Relaxed structures from a DFT study of these cases:
- MoCl5 adsorbed on a full inhibitor layer of butanethiol (bound by BuSH → C4H9S* + H*; 0.8 per nm²) on bare amorphous HfO2
- the reaction MoCl5 → MoCl4* + Cl* at a full inhibitor layer of butanethiol (bound by BuSH → C4H9S* + H*; 0.8 per nm²) on bare amorphous HfO2
- the reaction [C4H9S]* + MoCl5 → Cl* + [C4H9S]MoCl4 at a full inhibitor layer of butanethiol (bound by BuSH → C4H9S* + H*; 0.8 per nm²) on bare amorphous HfO2

They can include metastable forms and reference structures, such as a clean host or a free molecule. Learned potentials proposed many of the starting structures, and made any amorphous part.

A slab (C4Cl5H16Hf28MoO59S, net moment 1 μB), relaxed in r2SCAN+rVV10 with the first 49 atoms held:
114
Lattice="11.0452 0 0 -0.3012 10.8186 0 0 0 30" pbc="T T F"
H 3.936 6.808 6
O 4.147 7.473 6.655
H 0.503 1.544 7.021
H 2.618 3.776 7.005
O 1.034 0.885 7.479
O 1.971 3.436 7.627
H 6.892 8.544 7.691
O 1.544 9.102 7.87
O 9.528 8.735 8.066
Hf 3.057 7.979 8.209
H 4.377 10.627 8.22
O 2.018 6.307 8.3
O 4.565 9.685 8.312
O 6.901 8.257 8.61
Hf -0.088 9.996 8.559
O 10.165 4.413 8.75
Hf 2.333 1.742 8.914
O 4.261 1.958 8.916
Hf 1.026 4.792 8.981
H 6.879 6.044 8.958
O 9.872 0.572 9.287
O 6.962 5.309 9.578
O 7.571 2.533 9.751
Hf 8.725 8.243 9.782
O 1.72 0.124 9.932
Hf 5.617 9.168 10.042
O 1.548 3.061 10.13
Hf 8.717 4.309 10.109
O 3.958 7.954 10.117
Hf 5.618 2.347 10.356
O 9.403 6.454 10.389
O 10.53 9.066 10.431
O 5.564 0.263 10.567
Hf 8.797 1.012 10.78
O 7.66 9.826 10.836
O 0.983 5.385 10.872
O 5.046 4.194 10.951
O 6.887 7.56 10.973
O 9.74 2.813 11.216
Hf 6.206 5.764 11.69
O 1.466 8.172 11.661
Hf 0.733 10.249 11.7
Hf -0.152 6.857 11.828
Hf 0.517 3.438 11.92
O 7.726 4.499 11.956
O 4.279 2.079 12.061
O 6.846 1.814 12.203
Hf 3.387 7.977 12.179
O 5.192 9.052 12.168
O 9.902 0.163 12.291
O 0.946 1.48 12.331
O 4.15 6.118 12.317
O 2.827 10.216 12.55
O 10.337 5.043 12.618
Hf 5.146 0.285 12.654
Hf 7.397 8.707 12.732
Hf 3.973 3.951 12.755
O 9.408 8.058 12.818
O 2.031 4.041 13.19
O 6.769 6.883 13.416
Hf 7.456 3.126 13.649
O 5.751 4.43 13.641
O 6.683 10.427 13.564
O 0.455 9.892 13.683
O 0.499 6.87 13.928
Hf 10.715 1.024 13.986
O 10.957 3.101 14.243
O 3.07 8.17 14.223
O 8.71 1.65 14.393
O 4.484 0.347 14.558
O 8.445 4.718 14.645
Hf 10.463 5.163 14.601
Hf 2.3 10.109 14.728
O 3.782 2.99 14.768
Hf 10.307 8.556 14.785
O 1.547 1.146 14.949
O 7.971 8.656 14.909
Hf 1.849 3.143 15.145
Hf 7.671 6.55 15.174
Hf 7.691 10.732 15.237
O 6.307 2.621 15.323
O 3.669 5.608 15.304
O 9.716 10.455 15.412
Hf 2.144 6.859 15.492
Hf 5.155 4.411 15.705
O 9.64 6.776 15.67
O 1.071 4.999 15.763
O 1.026 8.676 15.805
Hf 5.016 1.237 16.308
O 6.425 5.758 16.383
O 6.623 0.194 16.562
O 3.123 10.632 16.604
H 5.738 8.28 17
O 4.538 3.253 17.328
H 2.813 10.248 17.435
H 8.29 8.819 17.462
Cl 1.745 2.401 17.591
S 2.842 7.697 17.777
H 4.776 6.254 18.033
C 5.569 8.252 18.085
C 4.49 7.236 18.405
H 5.234 9.254 18.361
C 8.002 8.885 18.518
H 7.159 6.896 18.614
H 7.714 9.919 18.718
C 6.86 7.926 18.833
Cl 4.934 0.998 18.911
Mo 3.727 3.223 19.041
H 8.894 8.656 19.103
Cl 2.442 5.065 19.252
H 4.371 7.149 19.487
H 6.656 7.958 19.908
Cl 5.468 4.102 20.186
Cl 2.621 2.14 20.71

A slab (C4Cl5H16Hf28MoO59S, net moment 1 μB), relaxed in r2SCAN+rVV10 with the first 49 atoms held:
114
Lattice="11.0452 0 0 -0.3012 10.8186 0 0 0 30" pbc="T T F"
H 3.936 6.808 6
O 4.147 7.473 6.655
H 0.503 1.544 7.021
H 2.618 3.776 7.005
O 1.034 0.885 7.479
O 1.971 3.436 7.627
H 6.892 8.544 7.691
O 1.544 9.102 7.87
O 9.528 8.735 8.066
Hf 3.057 7.979 8.209
H 4.377 10.627 8.22
O 2.018 6.307 8.3
O 4.565 9.685 8.312
O 6.901 8.257 8.61
Hf -0.088 9.996 8.559
O 10.165 4.413 8.75
Hf 2.333 1.742 8.914
O 4.261 1.958 8.916
Hf 1.026 4.792 8.981
H 6.879 6.044 8.958
O 9.872 0.572 9.287
O 6.962 5.309 9.578
O 7.571 2.533 9.751
Hf 8.725 8.243 9.782
O 1.72 0.124 9.932
Hf 5.617 9.168 10.042
O 1.548 3.061 10.13
Hf 8.717 4.309 10.109
O 3.958 7.954 10.117
Hf 5.618 2.347 10.356
O 9.403 6.454 10.389
O 10.53 9.066 10.431
O 5.564 0.263 10.567
Hf 8.797 1.012 10.78
O 7.66 9.826 10.836
O 0.983 5.385 10.872
O 5.046 4.194 10.951
O 6.887 7.56 10.973
O 9.74 2.813 11.216
Hf 6.206 5.764 11.69
O 1.466 8.172 11.661
Hf 0.733 10.249 11.7
Hf -0.152 6.857 11.828
Hf 0.517 3.438 11.92
O 7.726 4.499 11.956
O 4.279 2.079 12.061
O 6.846 1.814 12.203
Hf 3.387 7.977 12.179
O 5.192 9.052 12.168
O 9.933 0.198 12.283
O 4.18 6.14 12.307
O 0.986 1.49 12.363
O 2.81 10.182 12.531
O 10.307 5.042 12.615
Hf 5.131 0.291 12.651
Hf 3.946 3.969 12.7
O 9.413 8.09 12.804
Hf 7.369 8.74 12.766
O 2.005 4.076 13.178
O 6.784 6.886 13.443
O 6.645 10.467 13.636
Hf 7.409 3.137 13.653
O 5.731 4.409 13.657
O 0.456 9.92 13.701
O 0.452 6.835 13.935
Hf 10.748 1.07 14.002
O -0.082 3.115 14.236
O 3.046 8.131 14.243
O 8.694 1.671 14.381
O 3.856 2.835 14.415
O 4.399 0.221 14.544
Hf 10.373 5.107 14.601
O 8.353 4.72 14.706
Hf 2.243 10.039 14.74
Hf 10.229 8.541 14.751
O 7.949 8.698 14.878
O 1.563 1.235 15.082
Hf 2.01 3.234 15.123
O 3.443 5.391 15.085
Hf 7.565 6.581 15.264
O 9.687 10.451 15.33
Hf 7.705 10.817 15.325
O 6.227 2.527 15.411
Hf 2.009 6.794 15.428
O 9.572 6.773 15.641
Hf 4.98 4.336 15.666
O 0.975 4.946 15.802
O 0.991 8.636 15.791
Hf 4.665 1.367 16.148
O 6.194 5.74 16.341
O 5.977 10.674 16.573
O 3.63 3.065 16.726
O 3 10.609 16.665
H 2.589 10.358 17.497
Cl 8.604 1.029 17.638
S 2.442 7.2 17.872
Cl 7.734 8.436 17.867
H 3.082 4.893 18.077
H 4.469 5.987 18.252
Mo 6.402 10.308 18.374
C 3.425 5.821 18.542
Cl 5.279 1.493 18.675
Cl 4.688 9.016 19.071
H 3.781 3.619 20.109
C 3.309 5.714 20.054
H 5.173 4.666 20.283
H 2.256 5.588 20.327
Cl 7.24 10.735 20.444
H 3.644 6.647 20.517
C 4.127 4.542 20.585
C 4.041 4.407 22.099
H 3.008 4.252 22.419
H 4.631 3.562 22.455
H 4.41 5.307 22.595

A slab (C4H16Hf28O59S), relaxed in r2SCAN+rVV10 with the first 49 atoms held:
108
Lattice="11.0452 0 0 -0.3012 10.8186 0 0 0 27.5" pbc="T T F"
H 3.936 6.808 6
O 4.147 7.473 6.655
H 0.503 1.544 7.021
H 2.618 3.776 7.005
O 1.034 0.885 7.479
O 1.971 3.436 7.627
H 6.892 8.544 7.691
O 1.544 9.102 7.869
O 9.528 8.735 8.066
Hf 3.057 7.979 8.209
H 4.377 10.627 8.22
O 2.018 6.307 8.3
O 4.565 9.685 8.312
O 6.901 8.257 8.61
Hf -0.088 9.996 8.559
O 10.165 4.413 8.75
Hf 2.333 1.742 8.914
O 4.261 1.958 8.916
Hf 1.026 4.792 8.981
H 6.879 6.044 8.958
O 9.872 0.572 9.287
O 6.962 5.309 9.578
O 7.571 2.533 9.751
Hf 8.725 8.243 9.782
O 1.72 0.124 9.932
Hf 5.617 9.168 10.042
O 1.548 3.061 10.13
Hf 8.717 4.309 10.109
O 3.958 7.954 10.117
Hf 5.618 2.347 10.356
O 9.403 6.454 10.389
O 10.53 9.066 10.431
O 5.564 0.263 10.567
Hf 8.797 1.012 10.78
O 7.66 9.826 10.836
O 0.983 5.385 10.872
O 5.046 4.194 10.951
O 6.887 7.56 10.973
O 9.74 2.813 11.215
Hf 6.206 5.764 11.69
O 1.466 8.172 11.661
Hf 0.733 10.249 11.7
Hf -0.152 6.857 11.828
Hf 0.517 3.438 11.92
O 7.726 4.499 11.956
O 4.279 2.079 12.061
O 6.846 1.814 12.203
Hf 3.387 7.977 12.179
O 5.192 9.052 12.168
O 9.947 0.195 12.284
O 4.163 6.13 12.327
O 1 1.496 12.376
O 2.812 10.182 12.55
Hf 5.138 0.293 12.649
O 10.314 5.051 12.606
Hf 3.998 3.959 12.739
O 9.409 8.089 12.825
Hf 7.384 8.716 12.752
O 2.029 4.129 13.163
O 6.765 6.886 13.417
Hf 7.459 3.114 13.624
O 5.757 4.419 13.641
O 6.667 10.447 13.585
O 0.462 9.938 13.72
O 0.469 6.852 13.949
Hf 10.75 1.046 14.024
O -0.063 3.129 14.177
O 3.056 8.127 14.26
O 8.754 1.661 14.399
O 4.422 0.274 14.53
O 3.798 2.918 14.571
Hf 10.394 5.162 14.597
O 8.402 4.709 14.676
Hf 10.261 8.553 14.792
Hf 2.278 10.077 14.767
O 7.92 8.666 14.933
Hf 1.91 3.28 15.024
O 1.55 1.25 15.122
O 6.301 2.463 15.181
Hf 7.579 6.522 15.202
Hf 7.668 10.769 15.269
O 3.457 5.318 15.413
O 9.684 10.451 15.425
Hf 2.093 6.804 15.509
O 9.569 6.781 15.66
Hf 5.091 4.198 15.766
O 0.94 4.941 15.829
O 0.991 8.654 15.806
Hf 5.006 1.151 16.248
O 6.305 5.68 16.356
O 6.658 0.182 16.696
O 3.146 10.56 16.701
O 4.54 2.872 17.134
H 5.493 7.996 17.311
H 2.973 9.885 17.385
H 7.991 8.21 17.636
S 2.623 7.57 17.813
H 4.384 5.919 18.113
C 5.309 7.855 18.383
C 4.148 6.889 18.552
C 7.782 8.258 18.712
H 6.784 6.349 18.798
H 5.023 8.841 18.767
H 7.592 9.309 18.944
C 6.585 7.388 19.074
H 8.689 7.947 19.23
H 3.935 6.724 19.611
H 6.436 7.402 20.159

A slab (C4Cl5H16Hf28MoO59S, net moment 1 μB), relaxed in r2SCAN+rVV10 with the first 49 atoms held:
114
Lattice="11.0452 0 0 -0.3012 10.8186 0 0 0 30" pbc="T T F"
H 3.936 6.808 6
O 4.147 7.473 6.655
H 0.503 1.544 7.021
H 2.618 3.776 7.005
O 1.034 0.885 7.479
O 1.971 3.436 7.627
H 6.892 8.544 7.691
O 1.544 9.102 7.87
O 9.528 8.735 8.066
Hf 3.057 7.979 8.209
H 4.377 10.627 8.22
O 2.018 6.307 8.3
O 4.565 9.685 8.312
O 6.901 8.257 8.61
Hf -0.088 9.996 8.559
O 10.165 4.413 8.75
Hf 2.333 1.742 8.914
O 4.261 1.958 8.916
Hf 1.026 4.792 8.981
H 6.879 6.044 8.958
O 9.872 0.572 9.287
O 6.962 5.309 9.578
O 7.571 2.533 9.751
Hf 8.725 8.243 9.782
O 1.72 0.124 9.932
Hf 5.617 9.168 10.042
O 1.548 3.061 10.13
Hf 8.717 4.309 10.109
O 3.958 7.954 10.117
Hf 5.618 2.347 10.356
O 9.403 6.454 10.389
O 10.53 9.066 10.431
O 5.564 0.263 10.567
Hf 8.797 1.012 10.78
O 7.66 9.826 10.836
O 0.983 5.385 10.872
O 5.046 4.194 10.951
O 6.887 7.56 10.973
O 9.74 2.813 11.216
Hf 6.206 5.764 11.69
O 1.466 8.172 11.661
Hf 0.733 10.249 11.7
Hf -0.152 6.857 11.828
Hf 0.517 3.438 11.92
O 7.726 4.499 11.956
O 4.279 2.079 12.061
O 6.846 1.814 12.203
Hf 3.387 7.977 12.179
O 5.192 9.052 12.168
O 9.849 0.169 12.326
O 0.914 1.455 12.305
O 4.144 6.112 12.326
O 2.814 10.203 12.538
Hf 5.143 0.284 12.645
O 10.327 5.048 12.611
Hf 7.394 8.737 12.734
Hf 3.987 3.949 12.77
O 9.393 8.054 12.831
O 2.059 3.99 13.214
O 6.772 6.912 13.394
Hf 7.489 3.124 13.622
O 5.782 4.477 13.635
O 6.644 10.443 13.608
O 0.426 9.882 13.673
O 0.497 6.853 13.918
Hf 10.699 1.03 14.006
O -0.075 3.105 14.154
O 3.069 8.154 14.219
O 8.701 1.65 14.419
O 4.424 0.289 14.56
Hf 10.469 5.142 14.598
O 8.443 4.719 14.657
Hf 2.245 10.072 14.702
O 3.845 3.029 14.817
Hf 10.278 8.561 14.783
O 1.609 1.122 14.866
O 7.945 8.684 14.923
Hf 7.701 6.592 15.136
O 6.284 2.561 15.187
Hf 1.847 3.108 15.203
Hf 7.633 10.772 15.29
O 3.69 5.615 15.394
O 9.673 10.445 15.407
Hf 2.132 6.848 15.497
Hf 5.236 4.496 15.67
O 1.093 4.987 15.749
O 9.66 6.781 15.666
O 1.013 8.67 15.776
Hf 4.918 1.341 16.163
O 6.406 5.922 16.34
O 6.474 0.241 16.576
O 2.88 10.678 16.739
O 2.854 2.356 17.035
Cl 0.026 2.292 17.074
H 5.615 8.196 17.212
H 3.014 9.815 17.226
H 8.119 8.55 17.57
S 2.751 7.73 17.758
Cl 5.385 3.343 17.876
H 4.548 6.14 18.122
Mo 2.108 1.264 18.245
C 5.437 8.107 18.29
C 4.3 7.125 18.515
C 7.891 8.616 18.642
H 5.132 9.103 18.629
Cl 0.474 10.302 18.611
H 6.97 6.667 18.752
H 7.658 9.661 18.861
C 6.724 7.703 19.002
H 8.802 8.348 19.179
Cl 4.011 0.647 19.385
H 4.093 7.009 19.581
Cl 1.502 2.603 19.956
H 6.562 7.732 20.084

A slab (C4H16Hf28O59S), relaxed in r2SCAN+rVV10 with the first 49 atoms held:
108
Lattice="11.0452 0 0 -0.3012 10.8186 0 0 0 27.5" pbc="T T F"
H 3.936 6.808 6
O 4.147 7.473 6.655
H 0.503 1.544 7.021
H 2.618 3.776 7.005
O 1.034 0.885 7.479
O 1.971 3.436 7.627
H 6.892 8.544 7.691
O 1.544 9.102 7.869
O 9.528 8.735 8.066
Hf 3.057 7.979 8.209
H 4.377 10.627 8.22
O 2.018 6.307 8.3
O 4.565 9.685 8.312
O 6.901 8.257 8.61
Hf -0.088 9.996 8.559
O 10.165 4.413 8.75
Hf 2.333 1.742 8.914
O 4.261 1.958 8.916
Hf 1.026 4.792 8.981
H 6.879 6.044 8.958
O 9.872 0.572 9.287
O 6.962 5.309 9.578
O 7.571 2.533 9.751
Hf 8.725 8.243 9.782
O 1.72 0.124 9.932
Hf 5.617 9.168 10.042
O 1.548 3.061 10.13
Hf 8.717 4.309 10.109
O 3.958 7.954 10.117
Hf 5.618 2.347 10.356
O 9.403 6.454 10.389
O 10.53 9.066 10.431
O 5.564 0.263 10.567
Hf 8.797 1.012 10.78
O 7.66 9.826 10.836
O 0.983 5.385 10.872
O 5.046 4.194 10.951
O 6.887 7.56 10.973
O 9.74 2.813 11.215
Hf 6.206 5.764 11.69
O 1.466 8.172 11.661
Hf 0.733 10.249 11.7
Hf -0.152 6.857 11.828
Hf 0.517 3.438 11.92
O 7.726 4.499 11.956
O 4.279 2.079 12.061
O 6.846 1.814 12.203
Hf 3.387 7.977 12.179
O 5.192 9.052 12.168
O 9.928 0.176 12.295
O 4.167 6.139 12.298
O 0.977 1.478 12.369
Hf 5.142 0.292 12.641
O 10.324 5.051 12.616
O 2.804 10.194 12.555
Hf 7.399 8.721 12.746
Hf 4.019 3.972 12.766
O 9.431 8.084 12.849
O 2.043 4.031 13.122
O 6.782 6.896 13.415
Hf 7.467 3.145 13.625
O 5.779 4.45 13.624
O 6.687 10.443 13.577
O 0.474 9.917 13.73
O 0.489 6.842 13.948
Hf 10.735 1.041 14.021
O -0.068 3.119 14.18
O 3.096 8.133 14.264
O 8.73 1.655 14.414
O 4.487 0.163 14.546
O 3.854 2.796 14.587
Hf 10.411 5.15 14.606
O 8.418 4.725 14.682
Hf 10.293 8.55 14.81
Hf 2.293 10.085 14.761
O 7.949 8.665 14.937
Hf 1.945 3.251 14.991
O 3.423 5.233 14.981
O 1.531 1.232 15.101
Hf 7.606 6.548 15.199
O 6.329 2.657 15.252
Hf 7.67 10.758 15.272
Hf 2.119 6.768 15.448
O 9.706 10.444 15.444
O 9.608 6.783 15.677
Hf 5.044 4.328 15.764
O 0.988 4.912 15.798
O 1.081 8.623 15.838
Hf 4.981 1.326 16.134
O 6.279 5.784 16.341
O 6.625 0.308 16.618
O 3.067 10.789 16.684
O 4.421 2.996 17.095
H 4.895 8.681 17.225
H 2.753 0.058 17.417
H 7.331 8.248 17.444
S 2.963 6.507 17.758
H 2.586 8.819 18.246
C 4.745 8.601 18.308
C 7.229 8.2 18.536
H 5.694 6.698 18.574
C 3.334 8.101 18.579
H 4.836 9.622 18.701
H 8.007 7.537 18.919
C 5.833 7.726 18.914
H 7.427 9.212 18.901
H 3.185 7.929 19.647
H 5.731 7.72 20.004

A slab (C4Cl5H16Hf28MoO59S, net moment 1 μB), relaxed in r2SCAN+rVV10 with the first 49 atoms held:
114
Lattice="11.0452 0 0 -0.3012 10.8186 0 0 0 30" pbc="T T F"
H 3.936 6.808 6
O 4.147 7.473 6.655
H 0.503 1.544 7.021
H 2.618 3.776 7.005
O 1.034 0.885 7.479
O 1.971 3.436 7.627
H 6.892 8.544 7.691
O 1.544 9.102 7.87
O 9.528 8.735 8.066
Hf 3.057 7.979 8.209
H 4.377 10.627 8.22
O 2.018 6.307 8.3
O 4.565 9.685 8.312
O 6.901 8.257 8.61
Hf -0.088 9.996 8.559
O 10.165 4.413 8.75
Hf 2.333 1.742 8.914
O 4.261 1.958 8.916
Hf 1.026 4.792 8.981
H 6.879 6.044 8.958
O 9.872 0.572 9.287
O 6.962 5.309 9.578
O 7.571 2.533 9.751
Hf 8.725 8.243 9.782
O 1.72 0.124 9.932
Hf 5.617 9.168 10.042
O 1.548 3.061 10.13
Hf 8.717 4.309 10.109
O 3.958 7.954 10.117
Hf 5.618 2.347 10.356
O 9.403 6.454 10.389
O 10.53 9.066 10.431
O 5.564 0.263 10.567
Hf 8.797 1.012 10.78
O 7.66 9.826 10.836
O 0.983 5.385 10.872
O 5.046 4.194 10.951
O 6.887 7.56 10.973
O 9.74 2.813 11.216
Hf 6.206 5.764 11.69
O 1.466 8.172 11.661
Hf 0.733 10.249 11.7
Hf -0.152 6.857 11.828
Hf 0.517 3.438 11.92
O 7.726 4.499 11.956
O 4.279 2.079 12.061
O 6.846 1.814 12.203
Hf 3.387 7.977 12.179
O 5.192 9.052 12.168
O 9.929 0.181 12.289
O 0.969 1.492 12.349
O 4.16 6.127 12.326
O 10.318 5.047 12.613
O 2.807 10.194 12.554
Hf 5.145 0.292 12.65
Hf 7.39 8.721 12.744
Hf 3.996 3.948 12.766
O 9.409 8.078 12.834
O 2.034 4.075 13.178
O 6.768 6.894 13.414
Hf 7.48 3.123 13.608
O 5.762 4.427 13.641
O 6.685 10.449 13.571
O 0.458 9.916 13.708
O 0.478 6.862 13.941
Hf 10.752 1.046 14.011
O -0.059 3.128 14.239
O 3.065 8.115 14.247
O 8.76 1.667 14.388
O 4.469 0.205 14.543
Hf 10.389 5.162 14.601
O 3.813 2.857 14.654
O 8.391 4.724 14.694
Hf 10.27 8.561 14.792
Hf 2.28 10.113 14.756
O 7.93 8.675 14.943
O 1.576 1.203 15.018
Hf 1.911 3.271 15.106
O 6.328 2.497 15.153
Hf 7.583 6.551 15.2
O 3.432 5.271 15.306
Hf 7.675 10.781 15.257
O 9.697 10.459 15.429
Hf 2.081 6.815 15.462
O 9.579 6.792 15.672
Hf 5.11 4.257 15.753
O 0.946 5.02 15.805
O 1.018 8.657 15.81
Hf 5.032 1.238 16.207
O 6.264 5.782 16.357
O 6.662 0.224 16.669
O 3.122 10.682 16.69
O 4.72 2.945 17.181
H 2.617 10.519 17.492
Cl 1.527 2.528 17.674
Cl 2.873 7.277 17.713
H 7.064 7.369 18.578
Cl 10.818 5.02 18.776
H 8.239 6.066 18.795
H 5.987 5.104 18.869
C 7.44 6.624 19.285
S 3.307 4.595 19.393
H 4.797 7.205 19.521
C 6.314 5.7 19.726
Mo 1.316 3.753 19.795
H 7.877 7.158 20.133
C 5.135 6.492 20.275
H 6.677 4.992 20.481
Cl 1.447 1.691 20.724
C 3.949 5.666 20.748
H 3.125 6.295 21.08
H 5.457 7.08 21.144
H 4.216 4.98 21.555
Cl 1.009 4.742 21.827

A slab (ClH7Hf28O59), relaxed in r2SCAN+rVV10 with the first 49 atoms held:
95
Lattice="11.0452 0 0 -0.3012 10.8186 0 0 0 30" pbc="T T F"
H 3.936 6.808 6
O 4.147 7.473 6.655
H 0.503 1.544 7.021
H 2.618 3.776 7.005
O 1.034 0.885 7.479
O 1.971 3.436 7.627
H 6.892 8.544 7.691
O 1.544 9.102 7.87
O 9.528 8.735 8.066
Hf 3.057 7.979 8.209
H 4.377 10.627 8.22
O 2.018 6.307 8.3
O 4.565 9.685 8.312
O 6.901 8.257 8.61
Hf -0.088 9.996 8.559
O 10.165 4.413 8.75
Hf 2.333 1.742 8.914
O 4.261 1.958 8.916
Hf 1.026 4.792 8.981
H 6.879 6.044 8.958
O 9.872 0.572 9.287
O 6.962 5.309 9.578
O 7.571 2.533 9.751
Hf 8.725 8.243 9.782
O 1.72 0.124 9.932
Hf 5.617 9.168 10.042
O 1.548 3.061 10.13
Hf 8.717 4.309 10.109
O 3.958 7.954 10.117
Hf 5.618 2.347 10.356
O 9.403 6.454 10.389
O 10.53 9.066 10.431
O 5.564 0.263 10.567
Hf 8.797 1.012 10.78
O 7.66 9.826 10.836
O 0.983 5.385 10.872
O 5.046 4.194 10.951
O 6.887 7.56 10.973
O 9.74 2.813 11.216
Hf 6.206 5.764 11.69
O 1.466 8.172 11.661
Hf 0.733 10.249 11.7
Hf -0.152 6.857 11.828
Hf 0.517 3.438 11.92
O 7.726 4.499 11.956
O 4.279 2.079 12.061
O 6.846 1.814 12.203
Hf 3.387 7.977 12.179
O 5.192 9.052 12.168
O 9.937 0.187 12.291
O 4.166 6.136 12.312
O 0.987 1.489 12.372
Hf 5.138 0.293 12.644
O 10.321 5.053 12.618
O 2.808 10.187 12.551
Hf 7.391 8.72 12.748
Hf 4.01 3.965 12.757
O 9.421 8.084 12.841
O 2.036 4.076 13.142
O 6.774 6.894 13.414
Hf 7.469 3.13 13.622
O 5.772 4.435 13.631
O 6.679 10.446 13.578
O 0.467 9.93 13.723
Hf 10.749 1.047 14.025
O 0.489 6.842 13.955
O -0.059 3.128 14.191
O 3.067 8.121 14.257
O 8.746 1.66 14.404
O 4.453 0.215 14.537
O 3.832 2.838 14.574
Hf 10.4 5.156 14.609
O 8.404 4.721 14.686
Hf 10.277 8.554 14.803
Hf 2.282 10.082 14.766
O 7.93 8.666 14.944
Hf 1.94 3.276 15.013
O 1.552 1.242 15.109
O 3.427 5.255 15.14
O 6.318 2.561 15.215
Hf 7.584 6.542 15.202
Hf 7.67 10.765 15.267
O 9.697 10.45 15.433
Hf 2.102 6.79 15.473
O 9.585 6.786 15.67
Hf 5.074 4.267 15.753
O 0.966 4.942 15.827
O 1.032 8.641 15.818
Hf 4.993 1.245 16.188
O 6.262 5.763 16.346
O 6.639 0.245 16.649
O 3.131 10.634 16.688
O 4.472 2.944 17.103
H 2.715 10.349 17.506
Cl 2.964 7.087 17.678
